Relaxed point defects in Si3C3H4 (Imm2)

Each is one defect in a periodic cell, named by the atoms that it adds and removes. Nearby atoms may have rearranged, and its site needn't be the most stable one. Unless it was free, the lattice is the bulk crystal's, which may come from another functional.

One Si vacancy (C36H48Si35), relaxed in r2SCANh:
119
Lattice="-4.6368 -7.757 6.7919 -4.6368 7.757 6.7919 -12.3648 0 0" pbc="T T T"
Si -10.819 0 0.671
Si -7.727 0 0.685
Si -4.636 0 0.672
Si -1.544 0 0.662
C -10.82 -1.544 1.773
C -7.725 -1.535 1.798
C -4.631 -1.545 1.774
C -1.543 -1.544 1.761
C -10.82 1.545 1.773
C -7.725 1.536 1.798
C -4.631 1.546 1.774
C -1.543 1.545 1.761
Si -12.368 -1.526 2.828
Si -9.282 -1.529 2.847
Si -6.168 -1.529 2.848
Si -3.081 -1.527 2.828
Si -12.368 1.527 2.828
Si -9.282 1.53 2.847
Si -6.168 1.53 2.848
Si -3.081 1.527 2.828
H -12.37 -2.734 3.71
H -9.276 -2.745 3.717
H -6.174 -2.745 3.719
H -3.077 -2.734 3.71
H -12.37 2.734 3.71
H -9.276 2.746 3.717
H -6.174 2.745 3.719
H -3.077 2.734 3.71
C -12.385 0 3.928
C -9.377 0 3.931
C -6.068 0 3.933
C -3.059 0 3.928
H -8.547 0 4.631
H -6.896 0 4.634
Si -13.904 0 4.992
Si -10.882 0 5.011
Si -4.561 0 5.011
H -13.899 -3.811 5.802
H -10.836 -3.812 5.801
H -7.728 -3.814 5.774
H -4.633 -3.81 5.78
H -13.899 3.812 5.802
H -10.836 3.813 5.801
H -7.728 3.815 5.774
H -4.633 3.811 5.78
H -13.901 -1.201 5.874
H -10.88 -1.199 5.894
H -4.557 -1.2 5.893
H -13.901 1.201 5.874
H -10.88 1.2 5.894
H -4.557 1.2 5.893
C -13.909 -4.711 6.431
C -10.825 -4.711 6.431
C -7.729 -4.704 6.415
C -4.637 -4.705 6.416
C -13.909 4.711 6.431
C -10.825 4.711 6.431
C -7.729 4.705 6.415
C -4.637 4.706 6.416
Si -15.459 -4.683 7.465
Si -12.366 -4.692 7.483
Si -9.272 -4.683 7.464
Si -6.181 -4.682 7.457
Si -15.459 4.684 7.465
Si -12.366 4.692 7.483
Si -9.272 4.684 7.464
Si -6.181 4.683 7.457
H -15.467 -0.882 8.216
H -12.379 -0.882 8.215
H -9.283 -0.883 8.214
H -6.187 -0.883 8.214
H -15.467 0.883 8.216
H -12.379 0.883 8.215
H -9.283 0.883 8.214
H -6.187 0.884 8.214
H -15.462 -3.471 8.341
H -9.268 -3.47 8.339
H -6.182 -3.472 8.335
H -15.462 3.472 8.341
H -9.268 3.471 8.339
H -6.182 3.473 8.335
H -12.366 -3.477 8.354
H -12.366 3.478 8.354
C -15.466 0 8.863
C -12.376 0 8.863
C -9.28 0 8.861
C -6.19 0 8.861
Si -17.008 0 9.902
Si -13.92 0 9.901
Si -10.827 0 9.897
Si -7.733 0 9.901
H -17.005 -2.405 10.411
H -13.921 -2.405 10.408
H -10.824 -2.405 10.404
H -7.725 -2.405 10.407
H -17.005 2.406 10.411
H -13.921 2.405 10.408
H -10.824 2.406 10.404
H -7.725 2.406 10.407
C -17.006 -1.502 11.037
C -13.918 -1.503 11.036
C -10.823 -1.503 11.031
C -7.729 -1.503 11.034
C -17.006 1.503 11.037
C -13.918 1.503 11.036
C -10.823 1.503 11.031
C -7.729 1.504 11.034
Si -18.548 -1.54 12.09
Si -15.461 -1.54 12.09
Si -12.369 -1.541 12.081
Si -9.275 -1.542 12.081
Si -18.548 1.541 12.09
Si -15.461 1.541 12.09
Si -12.369 1.542 12.081
Si -9.275 1.542 12.081
C -18.545 0 13.193
C -15.459 0 13.194
C -12.367 0 13.183
C -9.272 0 13.182
